Relaxed surfaces of Cu2MgSnSe4 (I-42m)

Miller indices refer to the conventional cell with roughly a = 5.8 Å, c = 11.3 Å. A slab's termination, or an adsorbate's site, needn't be the most stable one. Unless it was free, the lattice is the bulk crystal's, which may come from another functional.

A (001) slab (6 Cu, 3 Mg, 12 Se and 3 Sn atoms), relaxed in r2SCAN+rVV10:
24
Lattice="5.774 0 0 0 5.774 0 0 0 31.3715" pbc="T T F"
Cu 0 2.887 8.349
Se 4.17 1.325 8.398
Se 1.604 4.449 8.398
Mg 0 0 9.963
Sn 2.887 2.887 9.998
Se 1.439 1.448 11.567
Se 4.335 4.326 11.567
Cu 2.887 0 12.834
Cu 0 2.887 12.848
Se 4.33 1.441 14.121
Se 1.444 4.333 14.121
Sn 0 0 15.686
Mg 2.887 2.887 15.686
Se 1.444 1.441 17.251
Se 4.33 4.333 17.251
Cu 2.887 0 18.538
Cu 0 2.887 18.524
Se 4.335 1.448 19.805
Se 1.439 4.326 19.805
Mg 0 0 21.409
Sn 2.887 2.887 21.374
Se 1.604 1.325 22.973
Cu 0 2.887 23.023
Se 4.17 4.449 22.973

A (001) slab (6 Cu, 3 Mg, 12 Se and 3 Sn atoms), relaxed in r2SCAN+rVV10 with the first 12 atoms held:
24
Lattice="5.774 0 0 0 5.774 0 0 0 30.0941" pbc="T T F"
Se 1.443 1.443 11.566
Se 4.331 4.331 11.566
Cu 2.887 0 12.844
Cu 0 2.887 12.844
Se 4.33 1.444 14.121
Se 1.444 4.33 14.121
Mg 0 0 15.686
Sn 2.887 2.887 15.686
Se 1.444 1.444 17.25
Se 4.33 4.33 17.25
Cu 2.887 0 18.528
Cu 0 2.887 18.528
Cu 2.887 0 7.491
Cu 0 2.887 7.491
Se 4.135 1.639 8.221
Se 1.639 4.135 8.221
Sn 0 0 9.872
Mg 2.887 2.887 10.105
Se 4.344 1.43 19.773
Se 1.43 4.344 19.773
Sn 0 0 21.435
Mg 2.887 2.887 21.397
Se 1.428 1.428 22.895
Se 4.346 4.346 22.895
